Relaxed surfaces of SrCo2In9 (P6/mmm)

Miller indices refer to the conventional cell with roughly a = 8.8 Å, c = 4.3 Å. A slab's termination, or an adsorbate's site, needn't be the most stable one. Unless it was free, the lattice is the bulk crystal's, which may come from another functional.

A (10-10) slab (8 Co, 36 In and 4 Sr atoms), relaxed in r2SCAN:
48
Lattice="8.4828 0 0 4.2414 8.6906 0 0 0 30.4526" pbc="T T F"
In 4.241 5.347 7.847
Sr 8.483 0.073 8.431
In 6.754 6.015 9.098
In 10.212 6.015 9.098
In 2.112 2.924 9.212
In 6.371 2.924 9.212
Co 4.241 4.217 10.194
Co 8.483 4.318 10.184
In 6.447 8.585 10.907
In 10.519 8.585 10.907
In 4.241 2.009 11.303
In 4.241 6.467 11.273
In 8.483 2.121 11.458
In 8.483 6.339 11.691
In 2.196 4.27 12.062
In 6.287 4.27 12.062
Co 4.241 8.598 12.7
Co 8.483 8.627 12.74
In 2.156 1.585 13.634
In 6.327 1.585 13.634
In 6.266 6.985 13.663
In 10.7 6.985 13.663
In 8.483 0.086 15.226
Sr 4.241 4.207 15.226
Sr 8.483 4.285 15.226
In 8.483 8.577 15.226
In 2.156 1.585 16.819
In 6.327 1.585 16.819
In 6.266 6.985 16.79
In 10.7 6.985 16.79
Co 8.483 8.627 17.712
Co 4.241 8.598 17.752
In 2.196 4.27 18.39
In 6.287 4.27 18.39
In 8.483 6.339 18.762
In 8.483 2.121 18.995
In 4.241 2.009 19.149
In 4.241 6.467 19.179
In 6.447 8.585 19.546
In 10.519 8.585 19.546
Co 4.241 4.217 20.259
Co 8.483 4.318 20.268
In 2.112 2.924 21.241
In 6.371 2.924 21.241
In 6.754 6.015 21.354
In 10.212 6.015 21.354
Sr 8.483 0.073 22.022
In 4.241 5.347 22.606

A (10-10) slab (4 Co, 18 In and 2 Sr atoms), relaxed in r2SCAN with the first 8 atoms held:
24
Lattice="4.2414 0 0 0 8.6906 0 0 0 28.8809" pbc="T T F"
In 2.121 1.623 12.083
In 2.121 7.068 12.083
In 0 0 13.655
Sr 0 4.345 13.655
In 2.121 1.623 15.226
In 2.121 7.068 15.226
Co 0 0 16.163
In 2.121 4.345 16.798
In 2.121 2.881 7.808
In 2.121 5.809 7.808
Co 0 4.345 8.673
In 2.121 0 9.116
In 0 2.14 9.87
In 0 6.55 9.87
In 2.121 4.345 10.643
Co 0 0 11.159
In 0 2.192 17.461
In 0 6.499 17.461
In 2.121 0 17.892
Co 0 4.345 18.693
In 2.121 2.797 19.779
In 2.121 5.894 19.779
Sr 0 0 20.482
In 0 4.345 21.544

A (20-21) slab (8 Co, 36 In and 4 Sr atoms), relaxed in r2SCAN with the first 20 atoms held:
48
Lattice="8.6906 0 0 4.3453 11.3404 0 0 0 25.7325" pbc="T T F"
In 2.722 3.716 11.227
In 5.968 3.716 11.227
In 2.173 0.675 11.459
In 6.518 0.675 11.459
In 4.345 6.345 11.459
Sr 8.691 6.345 11.459
In 5.968 8.975 11.691
In 11.413 8.975 11.691
In 8.691 2.673 12.403
Co 4.345 11.183 12.397
In 4.345 1.85 13.33
Co 4.345 4.68 13.335
In 2.722 6.889 14.042
In 5.968 6.889 14.042
In 2.173 3.848 14.274
In 6.518 3.848 14.274
In 4.345 9.518 14.274
Sr 8.691 9.518 14.274
In 1.623 0.807 14.505
In 7.068 0.807 14.505
In 8.691 7.082 7.937
Co 8.691 9.716 8.078
In 6.329 8.883 8.299
In 11.053 8.883 8.299
In 2.82 0.527 8.37
In 5.871 0.527 8.37
In 4.345 3.266 8.496
In 2.731 5.88 8.821
In 5.96 5.88 8.821
Sr 8.691 3.007 8.93
Co 4.345 8.043 9.617
In 4.345 10.843 9.575
Co 4.345 1.619 10.599
In 8.691 9.951 10.605
Co 8.691 2.904 15.133
In 8.691 5.912 15.127
Co 4.345 7.82 16.116
In 4.345 5.02 16.158
Sr 4.345 1.516 16.803
In 5.96 9.983 16.911
In 11.421 9.983 16.911
In 8.691 1.257 17.237
In 7.165 3.996 17.362
In 10.216 3.996 17.362
In 6.329 6.98 17.434
In 11.053 6.98 17.434
Co 8.691 6.147 17.655
In 8.691 8.782 17.795

A (10-11) slab (12 Co, 54 In and 6 Sr atoms), relaxed in r2SCAN with the first 28 atoms held:
72
Lattice="9.6704 0 0 1.8603 15.5277 0 0 0 26.4852" pbc="T T F"
Sr 1.86 0.936 11.395
In 9.578 4.818 11.395
Sr 7.626 8.7 11.395
In 5.673 12.581 11.395
In 5.237 2.634 11.699
In 1.332 10.398 11.699
In 2.79 4.451 12.471
In 1.332 7.351 12.471
In 8.556 12.215 12.471
In 7.097 15.115 12.471
Co 7.626 3.836 12.627
Co 3.721 11.599 12.627
In 7.626 1.404 13.243
In 5.673 5.285 13.243
In 3.721 9.167 13.243
In 1.768 13.049 13.243
Co 3.721 6.735 13.858
Co 9.486 14.499 13.858
In 10.014 3.22 14.014
In 8.556 6.12 14.014
In 6.109 10.984 14.014
In 4.651 13.884 14.014
In 0.344 0.173 14.786
In 6.109 7.937 14.786
Sr 3.721 1.871 15.09
In 1.768 5.753 15.09
Sr 9.486 9.635 15.09
In 7.533 13.517 15.09
In 7.762 3.863 7.7
Sr 0.186 0.234 8.17
In 3.587 1.828 8.288
In 9.376 9.544 8.421
In 1.065 3.645 8.75
In 9.309 6.488 8.846
In 5.387 14.277 8.862
In 6.916 11.323 8.962
Co 5.851 2.93 9.131
In 6.049 0.424 9.247
In 9.72 12.414 9.203
In 3.938 4.608 9.284
In 2.183 8.14 9.256
Co 1.901 10.679 9.252
In 4.325 10.102 10.131
Co 1.938 5.813 10.248
In 2.897 12.955 10.166
Co 7.677 13.613 10.196
In 6.737 5.236 10.299
In 8.21 2.317 10.385
In 4.313 7.048 11.12
In 10.052 14.767 11.144
In 3.17 11.288 15.331
In 7.015 3.563 15.378
In 10.352 13.115 16.102
In 6.995 0.521 16.166
Co 9.422 4.732 16.267
In 3.162 8.194 16.338
Co 5.513 12.501 16.252
In 4.566 5.375 16.37
In 9.128 2.377 17.244
In 7.413 5.946 17.235
In 5.328 10.181 17.232
In 3.496 13.685 17.247
Co 5.594 7.678 17.258
Co 11.226 15.357 17.332
In 2.021 3.987 17.494
In 10.243 6.987 17.589
In 7.795 11.881 17.734
In 6.349 14.735 17.662
In 1.937 0.961 18.1
In 7.808 8.79 18.157
Sr 1.388 10.547 18.312
In 9.34 14.405 18.77

A (11-21) slab (8 Co, 36 In and 4 Sr atoms), relaxed in r2SCAN with the first 18 atoms held:
48
Lattice="9.6704 0 0 -2.0448 9.4517 0 0 0 26.4071" pbc="T T F"
Co 7.626 1.461 11.119
Sr 3.721 4.612 11.119
Co -0.185 7.762 11.119
In 7.533 9.337 11.119
In 2.79 0.956 11.503
In 0.344 2.929 11.503
In 5.673 1.039 12.637
In 7.097 3.791 12.637
In -0.185 5.764 12.637
In 2.204 7.738 12.637
In 8.556 1.121 13.77
In -0.713 8.599 13.77
Co 3.721 0.616 14.154
In 1.768 2.191 14.154
Co -0.185 3.767 14.154
Sr 5.581 6.917 14.154
In 4.651 3.261 14.538
In 2.204 5.235 14.538
In 5.752 7.129 7.561
In 5.366 4.202 8.006
In 2.972 6.133 8.006
In 8.09 0.578 8.349
In -1.146 8.029 8.349
Co 7.572 5.609 8.395
Co 3.881 8.587 8.395
Sr 1.737 2.153 8.467
In 7.893 3.333 9.354
In 1.589 8.42 9.354
In 5.312 1.514 9.458
In 0.356 5.512 9.458
In 7.03 6.285 10.789
In 4.656 8.199 10.789
In 6.12 0.564 15.695
In 7.513 3.373 15.665
In -0.743 6.101 15.695
In 1.708 8.056 15.665
In 3.209 1.436 16.878
In 0.725 3.44 16.878
Sr 7.515 9.314 17.022
Co 5.525 2.85 17.115
Co 1.618 6.003 17.115
In 3.572 4.427 17.503
In 6.411 5.525 17.631
In 4.045 7.434 17.631
In 7.74 2.921 18.721
In 1.218 8.183 18.721
In 5.609 0.812 18.779
In -0.393 5.654 18.779

A (30-31) slab (10 Co, 45 In and 5 Sr atoms), relaxed in r2SCAN with the first 22 atoms held:
60
Lattice="8.6906 0 0 4.3453 14.7835 0 0 0 26.1966" pbc="T T F"
In 8.691 0.225 11.485
In 5.968 9.927 11.746
In 11.413 9.927 11.746
Co 4.345 2.373 12.019
In 4.345 7.301 12.019
Sr 8.691 7.301 12.019
Co 4.345 12.229 12.019
In 2.722 4.676 12.292
In 5.968 4.676 12.292
In 8.691 14.377 12.552
In 2.173 1.735 13.098
In 6.518 1.735 13.098
In 8.691 3.876 13.644
In 5.968 13.577 13.905
In 11.413 13.577 13.905
Co 8.691 1.096 14.178
Co 4.345 6.024 14.178
In 4.345 10.952 14.178
Sr 8.691 10.952 14.178
In 2.722 8.326 14.451
In 5.968 8.326 14.451
In 4.345 3.245 14.711
In 8.691 14.725 7.525
In 7.151 12.055 7.885
In 10.23 12.055 7.885
Co 8.691 9.917 8.086
Sr 4.345 14.32 8.196
In 8.691 7.289 8.416
In 6.337 9.132 8.436
In 11.045 9.132 8.436
In 4.345 11.221 9.353
In 2.732 6.312 9.514
In 5.959 6.312 9.514
In 4.345 3.712 9.681
Co 4.345 8.554 9.875
In 2.756 1.103 9.98
In 5.935 1.103 9.98
Co 8.691 13.575 9.979
Sr 8.691 3.638 10.141
In 8.691 10.679 10.509
In 6.509 12.86 10.892
In 10.872 12.86 10.892
In 2.178 5.385 15.26
In 6.513 5.385 15.26
In 8.691 7.707 15.629
Sr 8.691 14.703 16.053
In 1.535 2.491 16.207
In 7.156 2.491 16.207
Co 8.691 4.714 16.316
Co 4.345 9.679 16.302
In 4.345 14.561 16.488
In 5.952 11.939 16.677
In 11.429 11.939 16.677
In 4.345 6.843 16.924
In 6.302 9.095 17.761
In 11.079 9.095 17.761
In 8.691 10.955 17.778
In 7.21 6.178 18.052
In 10.171 6.178 18.052
Co 8.691 8.369 18.108

A (0001) slab (6 Co, 27 In and 3 Sr atoms), relaxed in r2SCAN with the first 12 atoms held:
36
Lattice="8.6906 0 0 -4.3453 7.5263 0 0 0 26.0035" pbc="T T F"
Sr 0 0 11.941
In 4.345 0 11.941
Co 4.345 2.509 11.941
In -2.173 3.763 11.941
In 2.173 3.763 11.941
Co 0 5.018 11.941
In 2.722 1.572 14.062
In 5.968 1.572 14.062
In 0 3.143 14.062
In 4.345 4.383 14.062
In -1.623 5.955 14.062
In 1.623 5.955 14.062
In 4.345 0 7.42
In -2.173 3.763 7.42
In 2.173 3.763 7.42
Co 4.345 2.509 7.98
Co 0 5.018 7.98
Sr 0 0 8.084
In 2.711 1.565 9.802
In 5.979 1.565 9.802
In 0 3.131 9.802
In 4.345 4.396 9.802
In -1.634 5.961 9.802
In 1.634 5.961 9.802
Co 4.345 2.509 16.083
Co 0 5.018 16.083
Sr 0 0 16.196
In 4.345 0 16.2
In -2.173 3.763 16.2
In 2.173 3.763 16.2
In 2.736 1.58 18.371
In 5.954 1.58 18.371
In 0 3.16 18.371
In 4.345 4.367 18.371
In -1.609 5.947 18.371
In 1.609 5.947 18.371

A (21-31) slab (10 Co, 45 In and 5 Sr atoms), relaxed in r2SCAN with the first 20 atoms held:
60
Lattice="9.6704 0 0 -0.1845 12.143 0 0 0 27.2126" pbc="T T F"
In 7.097 7.515 11.633
Co 9.486 9.033 11.638
In 5.237 2.576 11.737
Sr 3.721 5.982 12.425
In 3.628 12.054 12.425
In 2.204 9.389 13.113
Co 7.626 2.932 13.213
In 0.344 4.45 13.217
In 6.695 0.275 13.502
In 9.578 1.407 13.606
In 9.486 7.478 13.606
In 2.79 2.539 13.711
In 8.957 10.507 13.995
Co 1.676 12.024 14
In 7.097 5.567 14.1
In 5.673 2.902 14.788
Sr 5.581 8.974 14.788
In 4.249 0.237 15.475
Co 9.486 5.923 15.575
In 2.204 7.441 15.58
In 8.37 3.844 8.322
Sr 9.141 11.919 8.324
In 5.93 10.661 8.377
In 5.762 7.531 8.454
In 5.829 1.621 8.707
Co 3.868 9.142 8.801
In 2.976 6.636 8.948
In 8.546 8.493 8.861
In 5.304 4.583 9.172
In 3.207 11.757 9.192
Co 7.614 6.097 9.392
In 1.598 9.192 9.792
Sr 2.022 2.881 10.234
In 0.377 6.342 10.552
Co 5.787 0.032 10.876
In 8.115 1.523 10.889
In 4.641 9.383 11.202
In 7.485 10.523 11.186
In 7.595 4.496 11.27
In 0.747 11.665 11.438
In 8.563 3.281 15.894
In 1.77 4.393 15.981
In 4.673 5.623 15.987
In 1.716 10.465 15.957
Co 3.674 2.788 16.351
In 8.923 8.559 16.408
In 1.352 1.366 16.456
Sr 7.412 12.122 17.02
In 7.705 5.832 17.396
Co 1.648 8.889 17.881
In 6.073 3.301 17.956
In 4.136 10.36 17.971
In 0.846 6.365 18.236
In 3.935 1.188 18.425
Co 5.462 5.871 18.422
In 6.491 8.386 18.537
In 3.306 4.429 18.593
In 3.601 7.518 18.724
In 1.323 11.447 18.845
In 9.204 9.153 19.38
